Relaxed crystal structures

VN (P63/mmc), relaxed in r2SCAN:
{"group": "P6_3/mmc", "cell": {"a": 2.753, "c": 5.147}, "sites": [["V", "2c", "1/3", "2/3", 0.25], ["N", "2a", 0, 0, 0]]}
